Relaxed surfaces of W11Ta8SnBi (P4mm)

Miller indices refer to the conventional cell with roughly a = 3.2 Å, c = 35.7 Å. A slab's termination, or an adsorbate's site, needn't be the most stable one. Unless it was free, the lattice is the bulk crystal's, which may come from another functional.

A (001) slab (1 Bi, 1 Sn, 8 Ta and 11 W atoms), relaxed in r2SCAN with the first 15 atoms held:
21
Lattice="3.2259 0 0 0 3.2259 0 0 0 47.6054" pbc="T T F"
Ta 1.613 1.613 12.678
W 0 0 14.347
W 1.613 1.613 15.855
Ta 0 0 17.502
W 1.613 1.613 19.143
W 0 0 20.659
Ta 1.613 1.613 22.322
W 0 0 23.925
Ta 1.613 1.613 25.527
W 0 0 27.192
W 1.613 1.613 28.708
Ta 0 0 30.348
W 1.613 1.613 31.993
W 0 0 33.504
Ta 1.613 1.613 35.168
Bi 0 0 7.428
Ta 1.613 1.613 9.557
W 0 0 11.072
W 0 0 36.781
Ta 1.613 1.613 38.289
Sn 0 0 40.257

A (110) slab (5 Bi, 5 Sn, 40 Ta and 55 W atoms), relaxed in r2SCAN:
105
Lattice="4.5621 0 0 0 35.9507 0 0 0 24.0243" pbc="T T F"
Bi 0 20.755 6.234
Sn 0 15.183 6.298
W 0 12.536 7.448
Ta 2.281 14.027 7.37
Ta 2.281 21.951 7.391
W 0 23.432 7.443
W 0 0.004 7.468
Ta 2.281 1.582 7.466
W 0 3.225 7.546
Ta 0 6.311 7.489
Ta 2.281 11.015 7.506
Ta 2.281 24.944 7.516
Ta 0 29.653 7.494
W 0 32.737 7.547
Ta 2.281 34.38 7.465
W 2.281 4.688 7.55
W 2.281 7.941 7.573
W 0 9.378 7.574
W 0 26.583 7.58
W 2.281 28.02 7.578
W 2.281 31.273 7.551
Bi 2.281 19.694 9.387
Ta 0 14.257 9.547
Sn 2.281 16.025 9.476
Ta 0 21.69 9.533
W 2.281 0.005 9.711
Ta 0 1.577 9.724
W 2.281 3.204 9.732
W 0 4.721 9.743
Ta 2.281 6.33 9.749
W 2.281 12.717 9.718
W 2.281 23.233 9.713
W 0 31.237 9.745
W 2.281 32.755 9.732
Ta 0 34.382 9.724
W 0 7.949 9.76
W 2.281 9.471 9.761
Ta 0 11.114 9.755
Ta 0 24.843 9.76
W 2.281 26.483 9.769
W 0 28.008 9.762
Ta 2.281 29.626 9.751
W 0 0.002 12.012
Ta 2.281 1.574 12.012
W 0 3.206 12.012
W 2.281 4.719 12.012
Ta 0 6.338 12.012
W 2.281 7.975 12.012
W 0 9.498 12.012
Ta 2.281 11.179 12.012
W 0 12.815 12.012
Ta 2.281 14.328 12.012
Sn 0 16.132 12.012
Bi 0 19.65 12.012
Ta 2.281 21.611 12.012
W 0 23.127 12.012
Ta 2.281 24.761 12.012
W 0 26.454 12.012
W 2.281 27.98 12.012
Ta 0 29.62 12.012
W 2.281 31.238 12.012
W 0 32.751 12.012
Ta 2.281 34.383 12.012
W 2.281 0.005 14.313
Ta 0 1.577 14.3
W 2.281 3.204 14.292
W 0 4.721 14.281
Ta 2.281 6.33 14.275
W 0 7.949 14.264
W 2.281 9.471 14.264
Ta 0 11.114 14.269
W 2.281 12.717 14.306
W 2.281 23.233 14.311
Ta 0 24.843 14.264
W 2.281 26.483 14.256
W 0 28.008 14.262
Ta 2.281 29.626 14.274
W 0 31.237 14.279
W 2.281 32.755 14.292
Ta 0 34.382 14.3
Ta 0 14.257 14.477
Sn 2.281 16.025 14.548
Ta 0 21.69 14.491
Bi 2.281 19.694 14.638
W 0 26.583 16.445
W 2.281 28.02 16.446
W 0 3.225 16.478
W 2.281 4.688 16.474
Ta 0 6.311 16.535
W 2.281 7.941 16.451
W 0 9.378 16.45
Ta 2.281 11.015 16.518
Ta 2.281 24.944 16.508
Ta 0 29.653 16.53
W 2.281 31.273 16.474
W 0 32.737 16.477
W 0 0.004 16.556
Ta 2.281 1.582 16.559
W 0 12.536 16.576
Ta 2.281 21.951 16.633
W 0 23.432 16.582
Ta 2.281 34.38 16.559
Ta 2.281 14.027 16.655
Sn 0 15.183 17.727
Bi 0 20.755 17.79

A (112) slab (5 Bi, 5 Sn, 40 Ta and 55 W atoms), relaxed in r2SCAN with the first 43 atoms held:
105
Lattice="4.5621 0 0 0 36.239 0 0 0 28.069" pbc="T T F"
W 2.281 35.38 11.787
Ta 0 0.73 11.989
Bi 0 18.749 11.976
W 2.281 2.381 12.198
Ta 2.281 20.831 12.24
W 0 3.886 12.389
W 0 22.337 12.431
Ta 2.281 5.512 12.596
Ta 2.281 23.935 12.634
W 0 7.144 12.803
W 0 25.591 12.844
W 2.281 8.643 12.993
W 2.281 27.087 13.034
Ta 0 10.294 13.202
Ta 0 28.721 13.241
W 2.281 11.892 13.405
W 2.281 30.349 13.448
Ta 0 13.407 13.597
W 0 31.852 13.639
Sn 2.281 15.242 13.83
Ta 2.281 33.503 13.848
W 0 35.093 14.05
Bi 2.281 18.461 14.239
Ta 2.281 0.443 14.252
W 0 2.094 14.461
Ta 0 20.543 14.503
W 2.281 3.598 14.652
W 2.281 22.05 14.694
Ta 0 5.225 14.858
Ta 0 23.648 14.897
W 2.281 6.857 15.066
W 2.281 25.303 15.107
W 0 8.356 15.256
W 0 26.8 15.297
Ta 2.281 10.007 15.465
Ta 2.281 28.434 15.504
W 0 11.605 15.668
W 0 30.062 15.711
Ta 2.281 13.12 15.86
W 2.281 31.565 15.902
Sn 0 14.955 16.093
Ta 0 33.215 16.111
W 2.281 34.806 16.313
Bi 0 20.763 6.348
Ta 2.281 21.778 7.661
W 0 23.227 7.921
Ta 2.281 24.712 8.189
W 0 26.329 8.461
W 2.281 27.753 8.646
Ta 0 29.387 8.781
W 2.281 30.995 9.045
W 0 32.448 9.235
Bi 2.281 19.343 9.423
Ta 2.281 34.106 9.37
W 0 35.679 9.571
Ta 2.281 1.017 9.773
Ta 0 21.242 9.782
W 0 2.666 10.044
W 2.281 22.725 10.15
W 2.281 4.133 10.225
Ta 0 5.773 10.376
Ta 0 24.312 10.406
W 2.281 7.418 10.647
W 2.281 25.935 10.619
Sn 0 14.999 10.694
W 0 8.861 10.83
W 0 27.446 10.811
Ta 2.281 10.53 10.993
Ta 2.281 29.056 11.009
W 0 12.073 11.173
W 0 30.66 11.212
Ta 2.281 13.576 11.397
W 2.281 32.176 11.395
Ta 0 33.81 11.597
Ta 0 0.136 16.504
W 2.281 1.771 16.705
Ta 2.281 20.36 16.667
W 0 3.286 16.89
W 0 21.858 16.93
Ta 2.281 4.889 17.092
Ta 2.281 23.4 17.097
W 0 6.499 17.289
W 0 25.083 17.265
W 2.281 8.008 17.486
Bi 0 18.917 17.503
W 2.281 26.528 17.452
Ta 0 9.631 17.696
Ta 0 28.174 17.72
W 2.281 29.816 17.874
W 2.281 11.207 17.952
W 0 31.281 18.055
Ta 0 12.699 18.309
Ta 2.281 32.931 18.327
W 0 34.507 18.528
Sn 2.281 14.341 18.601
Ta 2.281 36.082 18.73
W 0 1.501 18.866
W 2.281 2.953 19.055
Ta 0 4.561 19.324
W 2.281 6.19 19.457
W 0 7.614 19.643
Ta 2.281 9.226 19.925
W 0 10.719 20.176
Ta 2.281 12.168 20.478
Sn 0 13.141 21.716

A (111) slab (5 Bi, 5 Sn, 40 Ta and 55 W atoms), relaxed in r2SCAN with the first 39 atoms held:
105
Lattice="4.5621 0 0 2.2811 36.023 0 0 0 26.0769" pbc="T T F"
W 4.562 2.974 10.977
W 2.281 4.487 11.073
Ta 4.562 6.123 11.176
W 2.281 7.765 11.281
W 4.562 9.273 11.376
Ta 2.281 10.934 11.482
W 4.562 12.542 11.584
Ta 2.281 14.065 11.68
Sn 4.562 15.911 11.797
Bi 4.562 19.15 12.003
Ta 2.281 21.244 12.136
W 4.562 22.76 12.232
Ta 2.281 24.368 12.334
W 4.562 26.033 12.44
W 2.281 27.538 12.535
Ta 4.562 29.182 12.64
W 2.281 30.82 12.743
W 4.562 32.332 12.839
Ta 2.281 33.992 12.945
W 4.562 35.592 13.046
Ta 4.562 1.168 13.148
W 2.281 2.829 13.253
W 4.562 4.342 13.349
Ta 2.281 5.979 13.453
W 4.562 7.621 13.557
W 2.281 9.128 13.653
Ta 4.562 10.789 13.758
W 2.281 12.397 13.86
Ta 4.562 13.921 13.957
Sn 2.281 15.767 14.074
Bi 2.281 19.005 14.279
Ta 4.562 21.1 14.412
W 2.281 22.616 14.509
Ta 4.562 24.223 14.611
W 2.281 25.888 14.716
W 4.562 27.394 14.812
Ta 2.281 29.037 14.916
W 4.562 30.675 15.02
W 2.281 32.188 15.116
Bi 4.563 20.794 6.267
Ta 2.282 21.893 7.515
W 4.562 23.356 7.683
Ta 2.282 24.858 7.852
W 4.563 26.491 8.02
W 2.281 27.925 8.116
Ta 4.562 29.567 8.146
W 2.281 31.191 8.31
W 4.561 32.654 8.409
Ta 2.281 34.319 8.439
W 4.562 35.901 8.539
Ta 4.562 1.465 8.638
Sn 2.282 15.47 8.673
W 2.281 3.125 8.808
W 4.562 4.6 8.897
Ta 2.282 6.246 8.945
W 4.562 7.904 9.113
W 2.281 9.355 9.205
Ta 4.562 11.035 9.262
W 2.282 12.589 9.344
Bi 2.282 19.547 9.371
Ta 4.563 14.106 9.467
Ta 4.563 21.479 9.663
W 2.282 22.998 9.935
Ta 4.562 24.6 10.088
W 2.281 26.235 10.197
W 4.562 27.756 10.294
Ta 2.281 29.377 10.391
W 4.562 30.992 10.492
W 2.281 32.517 10.58
Ta 4.562 34.164 10.679
W 2.281 35.753 10.767
Ta 2.281 1.319 10.875
Ta 4.562 33.844 15.217
W 2.281 35.433 15.325
Ta 2.281 0.999 15.414
W 4.563 2.646 15.513
W 2.281 4.171 15.602
Ta 4.562 5.786 15.704
W 2.281 7.408 15.8
W 4.562 8.927 15.901
Ta 2.281 10.562 16.008
W 4.561 12.158 16.152
Ta 2.28 13.678 16.411
Sn 4.561 15.361 16.596
Ta 2.281 21.052 16.587
W 4.561 22.566 16.748
Ta 2.281 24.117 16.824
W 4.563 25.804 16.884
W 2.281 27.257 16.979
Ta 4.562 28.917 17.145
W 2.281 30.564 17.195
W 4.562 32.037 17.283
Ta 2.281 33.698 17.454
Bi 4.562 19.716 17.571
W 4.562 35.285 17.552
Ta 4.563 0.847 17.652
W 2.282 2.514 17.684
W 4.562 3.976 17.781
Ta 2.282 5.603 17.949
W 4.563 7.244 17.98
W 2.281 8.679 18.075
Ta 4.561 10.313 18.252
W 2.279 11.823 18.404
Ta 4.559 13.296 18.599
Sn 2.278 14.327 19.799

A (113) slab (5 Bi, 5 Sn, 40 Ta and 55 W atoms), relaxed in r2SCAN with the first 63 atoms held:
105
Lattice="4.5621 0 0 2.2811 36.5962 0 0 0 29.979" pbc="T T F"
Ta 2.281 5.032 11.732
Bi 4.562 18.281 11.932
W 4.562 30.195 11.877
W 4.562 6.648 12.039
W 2.281 31.683 12.161
W 2.281 8.132 12.322
Ta 2.281 20.343 12.324
Ta 4.562 33.318 12.472
Ta 4.562 9.767 12.633
W 4.562 21.835 12.608
W 2.281 34.893 12.772
W 2.281 11.35 12.934
Ta 2.281 23.417 12.909
Ta 4.562 36.466 13.071
Ta 4.562 12.85 13.22
W 4.562 25.056 13.221
W 4.562 1.505 13.382
W 2.281 26.538 13.503
Sn 2.281 14.667 13.566
W 2.281 2.995 13.666
Ta 4.562 28.156 13.811
Ta 4.562 4.605 13.973
W 2.281 29.768 14.118
Bi 2.281 17.855 14.172
W 2.281 6.222 14.28
W 4.562 31.257 14.402
W 4.562 7.706 14.563
Ta 4.562 19.916 14.565
Ta 2.281 32.891 14.713
W 2.281 21.408 14.849
Ta 2.281 9.341 14.874
W 4.562 34.466 15.012
W 4.562 10.923 15.175
Ta 4.562 22.991 15.15
Ta 2.281 36.04 15.312
Ta 2.281 12.423 15.461
W 2.281 24.63 15.462
W 2.281 1.079 15.623
W 4.562 26.111 15.744
Sn 4.562 14.24 15.806
W 4.562 2.568 15.907
Ta 2.281 27.729 16.052
Ta 2.281 4.179 16.213
Bi 4.562 17.428 16.413
W 4.562 29.342 16.359
W 4.562 5.795 16.521
W 2.281 30.83 16.642
W 2.281 7.279 16.804
Ta 2.281 19.49 16.806
Ta 4.562 32.465 16.954
Ta 4.562 8.914 17.115
W 4.562 20.982 17.09
W 2.281 34.04 17.253
W 2.281 10.497 17.416
Ta 2.281 22.564 17.391
Ta 4.562 35.613 17.553
Ta 4.562 11.997 17.701
W 4.562 24.203 17.703
W 4.562 0.652 17.864
Sn 2.281 13.814 18.047
W 2.281 25.685 17.985
W 2.281 2.142 18.148
Ta 4.562 27.303 18.293
Bi 4.562 20.64 6.438
Ta 2.281 21.574 7.808
W 4.563 22.998 8.166
Ta 2.281 24.463 8.517
W 4.562 26.054 8.887
W 2.281 27.463 9.158
Bi 2.281 19.044 9.4
Ta 4.561 29.082 9.379
W 2.281 30.669 9.744
Ta 4.562 20.895 9.909
W 4.563 32.11 10.031
Ta 2.282 33.763 10.281
W 2.282 22.36 10.353
W 4.562 35.322 10.581
Ta 4.563 23.928 10.708
Ta 4.562 0.297 10.881
W 2.281 25.529 11.021
W 2.282 1.933 11.25
W 4.562 27.025 11.303
W 4.562 3.392 11.519
Ta 2.281 28.615 11.595
Ta 4.562 3.719 18.431
W 2.281 28.946 18.506
W 2.281 5.309 18.724
W 4.562 30.402 18.775
W 4.562 6.803 19.009
Ta 2.281 32.038 19.143
Ta 2.281 8.405 19.319
W 4.562 33.61 19.443
W 4.562 9.958 19.673
Ta 2.281 35.17 19.745
W 2.281 0.229 19.995
Ta 2.28 11.425 20.119
W 4.562 1.668 20.28
Sn 4.561 13.038 20.506
Ta 2.281 3.256 20.648
W 4.562 4.872 20.871
W 2.281 6.281 21.14
Ta 4.562 7.866 21.523
W 2.28 9.338 21.865
Ta 4.561 10.767 22.255
Sn 2.28 11.65 23.561

A (103) slab (4 Bi, 4 Sn, 32 Ta and 44 W atoms), relaxed in r2SCAN with the first 32 atoms held:
84
Lattice="3.2259 0 0 0 37.2305 0 0 0 27.1339" pbc="T T F"
Ta 1.613 20.416 11.274
Sn 0 14.836 11.443
Ta 1.613 33.589 11.48
Ta 1.613 9.601 11.704
Ta 0 28.515 11.784
Ta 0 4.527 12.008
Ta 1.613 23.437 12.088
Bi 0 17.97 12.286
Ta 1.613 36.684 12.313
Ta 1.613 12.631 12.519
W 0 31.563 12.605
W 0 7.574 12.829
W 1.613 26.505 12.914
W 1.613 2.524 13.14
W 0 21.463 13.227
W 0 34.717 13.454
W 0 10.737 13.68
W 1.613 29.68 13.768
W 1.613 5.696 13.993
W 0 24.63 14.079
W 0 0.641 14.303
Ta 1.613 19.577 14.389
Sn 0 13.997 14.558
Ta 1.613 32.75 14.595
Ta 1.613 8.762 14.819
Ta 0 27.676 14.899
Ta 0 3.688 15.123
Ta 1.613 22.599 15.203
Bi 0 17.131 15.401
Ta 1.613 35.845 15.428
Ta 1.613 11.792 15.634
W 0 30.724 15.72
Sn 0 15.118 7.209
W 0 12.347 7.61
W 1.613 31.378 7.785
W 1.613 7.333 8.018
Ta 1.613 21.777 8.075
W 0 26.434 8.072
W 0 2.339 8.323
Ta 1.613 34.362 8.515
Ta 1.613 10.427 8.609
Ta 0 29.382 8.612
Bi 0 19.349 8.771
Ta 0 5.37 8.864
Ta 1.613 24.403 8.962
Ta 1.613 0.352 9.189
Ta 1.613 13.502 9.269
W 0 32.396 9.54
W 0 8.41 9.734
W 1.613 27.395 9.821
W 1.613 3.372 10.051
W 0 22.366 10.061
W 0 35.576 10.255
W 0 11.585 10.565
W 1.613 30.506 10.68
W 1.613 6.518 10.906
W 0 25.466 10.992
W 0 1.459 11.216
W 0 6.732 15.921
W 1.613 25.687 16.005
W 1.613 1.701 16.226
W 0 20.646 16.331
W 0 33.886 16.586
W 0 9.823 16.836
W 1.613 28.813 16.896
W 1.613 4.816 17.089
W 0 23.802 17.169
W 0 37.039 17.393
Ta 1.613 18.738 17.595
Ta 1.613 31.938 17.717
Ta 1.613 7.801 17.967
Sn 0 12.795 18.009
Ta 0 26.803 18.065
Ta 0 2.818 18.278
Ta 1.613 21.802 18.333
W 0 29.859 18.575
Ta 1.613 34.996 18.605
W 0 5.793 18.841
Ta 1.613 10.503 18.783
W 1.613 24.829 18.909
W 1.613 0.842 19.114
W 0 19.872 19.251
Bi 0 16.953 19.507
W 0 33.139 19.506

A (101) slab (4 Bi, 4 Sn, 32 Ta and 44 W atoms), relaxed in r2SCAN with the first 30 atoms held:
84
Lattice="3.2259 0 0 0 36.0951 0 0 0 27.4885" pbc="T T F"
W 1.613 4.334 11.548
W 0 22.715 11.578
W 1.613 7.605 11.842
W 0 25.981 11.871
Ta 1.613 10.768 12.126
Ta 0 29.123 12.153
Ta 1.613 13.893 12.406
W 0 32.267 12.435
W 0 35.521 12.727
W 0 2.679 13.019
Ta 1.613 21.058 13.049
Ta 0 5.822 13.301
Ta 1.613 24.175 13.329
W 0 8.966 13.583
W 1.613 27.339 13.612
W 0 12.228 13.876
W 1.613 30.614 13.906
Sn 0 15.591 14.178
Ta 1.613 33.78 14.19
Ta 1.613 0.877 14.477
Bi 0 18.823 14.468
W 1.613 4.045 14.761
W 0 22.426 14.791
W 1.613 7.317 15.055
W 0 25.693 15.084
Ta 1.613 10.479 15.339
Ta 0 28.835 15.366
Ta 1.613 13.605 15.619
W 0 31.979 15.648
W 0 35.233 15.94
Sn 0 15.216 6.527
Bi 0 20.651 7.065
W 0 12.618 7.526
W 1.613 31.27 7.712
Ta 1.613 34.392 7.939
Ta 1.613 1.57 8.087
W 1.613 4.262 8.44
W 0 23.109 8.487
W 1.613 7.998 8.868
Ta 1.613 10.958 8.888
Ta 1.613 14.078 8.92
W 0 26.357 8.911
Ta 0 29.482 8.86
W 0 32.593 9.272
W 0 35.841 9.451
Ta 1.613 21.415 9.563
W 0 2.905 9.874
Ta 0 6.084 10.024
Ta 1.613 24.523 10.14
W 0 9.264 10.404
W 1.613 27.689 10.388
W 0 12.503 10.626
Sn 0 15.732 10.746
W 1.613 30.91 10.715
Bi 0 19.239 11.011
Ta 1.613 34.091 11
Ta 1.613 1.126 11.288
W 0 2.388 16.21
Ta 1.613 20.769 16.344
Ta 0 5.531 16.422
Ta 1.613 23.917 16.493
W 0 8.653 16.793
W 1.613 27.095 16.798
W 1.613 30.289 17.135
W 0 11.814 17.156
Ta 1.613 33.502 17.422
Ta 1.613 0.644 17.745
Sn 0 14.879 17.85
W 1.613 3.832 17.914
W 0 22.3 18.074
W 1.613 6.916 18.178
W 0 25.441 18.197
Bi 0 19.133 18.438
W 0 31.571 18.626
Ta 1.613 9.984 18.653
Ta 0 28.529 18.659
W 0 35.012 18.934
Ta 1.613 12.744 18.988
W 0 2.508 19.331
Ta 0 5.239 19.781
Ta 1.613 23.904 19.834
W 1.613 26.615 19.847
W 0 7.969 19.851
Ta 1.613 21.26 19.861

A (104) slab (4 Bi, 4 Sn, 32 Ta and 44 W atoms), relaxed in r2SCAN with the first 32 atoms held:
84
Lattice="3.2259 0 0 0 38.1963 0 0 0 26.9335" pbc="T T F"
W 0 19.558 11.349
W 1.613 24.609 11.448
W 0 29.675 11.553
Ta 1.613 34.802 11.679
Ta 0 1.688 11.79
Ta 1.613 6.77 11.9
Sn 0 12.009 12.067
Ta 1.613 17.584 12.354
W 0 22.645 12.457
W 1.613 27.704 12.559
W 0 32.75 12.656
W 1.613 37.796 12.754
W 0 4.658 12.856
Ta 1.613 9.723 12.96
Bi 0 15.063 13.163
Ta 1.613 20.529 13.411
Ta 0 25.614 13.523
Ta 1.613 30.696 13.633
W 0 35.824 13.76
W 1.613 2.692 13.864
W 0 7.741 13.962
W 0 18.468 14.385
W 1.613 23.519 14.484
W 0 28.585 14.589
Ta 1.613 33.713 14.716
Ta 0 0.598 14.826
Ta 1.613 5.68 14.936
Sn 0 10.919 15.103
Ta 1.613 16.494 15.39
W 0 21.555 15.493
W 1.613 26.614 15.595
W 0 31.66 15.692
Ta 0 27.733 7.663
Ta 1.613 32.764 7.729
W 0 37.964 7.94
W 1.613 4.805 8.045
W 0 9.754 8.042
W 0 20.809 8.5
W 1.613 25.738 8.511
W 0 30.782 8.567
Ta 1.613 35.921 8.642
Ta 0 2.772 8.727
Ta 1.613 7.812 8.83
Sn 0 13.196 9.031
Ta 1.613 18.922 9.165
W 0 23.819 9.423
W 1.613 28.777 9.523
W 0 33.83 9.564
W 1.613 0.679 9.735
W 0 5.717 9.848
Ta 1.613 10.764 9.785
Bi 0 16.45 9.857
Ta 1.613 21.681 10.421
Ta 0 26.703 10.524
Ta 1.613 31.779 10.617
W 0 36.879 10.751
W 1.613 3.748 10.854
W 0 8.806 10.917
W 1.613 36.713 15.765
W 0 3.559 15.867
Ta 1.613 8.638 16.075
Ta 1.613 19.516 16.438
Ta 0 24.547 16.576
Ta 1.613 29.613 16.658
W 0 34.714 16.775
W 1.613 1.542 16.875
Bi 0 14.316 16.947
W 0 6.548 17.05
W 0 17.536 17.442
W 1.613 22.435 17.503
W 0 27.484 17.627
Ta 1.613 32.557 17.797
Ta 0 37.643 17.901
Ta 1.613 4.433 17.99
W 0 20.623 18.435
W 1.613 25.677 18.419
Sn 0 9.309 18.508
W 0 30.578 18.527
W 1.613 35.587 18.568
W 0 2.347 18.701
Ta 1.613 15.974 18.917
Ta 1.613 6.982 19.089
Ta 1.613 18.584 19.425
Bi 0 16.748 21.398

A (104) slab (4 Bi, 4 Sn, 32 Ta and 44 W atoms), relaxed in r2SCAN with the first 33 atoms held:
84
Lattice="3.2259 0 0 0 38.1963 0 0 0 26.9348" pbc="T T F"
W 1.613 30.973 11.256
W 0 36.019 11.353
W 1.613 2.869 11.451
W 0 7.928 11.552
Ta 1.613 12.993 11.657
Bi 0 18.333 11.86
Ta 1.613 23.798 12.108
Ta 0 28.884 12.219
Ta 1.613 33.965 12.33
W 0 0.897 12.456
W 1.613 5.961 12.56
W 0 11.011 12.659
W 0 21.738 13.082
W 1.613 26.789 13.181
W 0 31.855 13.286
Ta 1.613 36.982 13.412
Ta 0 3.867 13.523
Ta 1.613 8.949 13.633
Sn 0 14.188 13.8
Ta 1.613 19.763 14.087
W 0 24.824 14.19
W 1.613 29.883 14.292
W 0 34.929 14.389
W 1.613 1.779 14.487
W 0 6.838 14.589
Ta 1.613 11.903 14.693
Bi 0 17.243 14.896
Ta 1.613 22.709 15.144
Ta 0 27.794 15.256
Ta 1.613 32.876 15.366
W 0 38.004 15.493
W 1.613 4.871 15.597
W 0 9.921 15.695
Sn 0 16.027 7.466
Ta 0 5.934 7.65
Ta 1.613 10.912 7.664
Ta 1.613 22.445 7.984
Ta 1.613 13.608 8.18
W 0 27.092 8.352
W 1.613 3.952 8.514
W 0 8.924 8.539
Bi 0 19.949 8.47
W 1.613 32.084 8.467
W 0 37.088 8.522
Ta 1.613 25.009 9.074
Ta 0 30.03 9.137
Ta 1.613 35.119 9.248
W 0 2.041 9.432
W 1.613 6.996 9.523
W 0 11.948 9.579
W 0 22.884 9.999
W 1.613 27.929 10.164
Sn 0 15.029 10.284
W 0 32.963 10.267
Ta 1.613 38.074 10.373
Ta 0 4.933 10.528
Ta 1.613 9.979 10.613
Ta 1.613 20.825 11.011
W 0 25.91 11.181
W 0 20.676 16.114
W 1.613 25.73 16.19
W 0 30.797 16.302
Ta 1.613 35.894 16.405
Ta 0 2.77 16.575
Ta 1.613 7.819 16.613
Sn 0 12.809 16.997
Ta 1.613 18.672 17.22
W 0 23.762 17.204
W 1.613 28.799 17.308
W 1.613 0.624 17.502
W 0 33.847 17.466
W 0 5.695 17.636
Ta 1.613 10.574 17.938
Ta 1.613 21.668 18.202
Ta 0 26.705 18.318
W 1.613 3.888 18.415
Ta 1.613 31.746 18.417
W 0 36.921 18.411
W 0 8.664 18.547
Bi 0 16.731 18.971
W 0 19.669 18.96
W 1.613 24.67 19.005
W 0 29.701 19.109
Ta 1.613 34.92 19.266
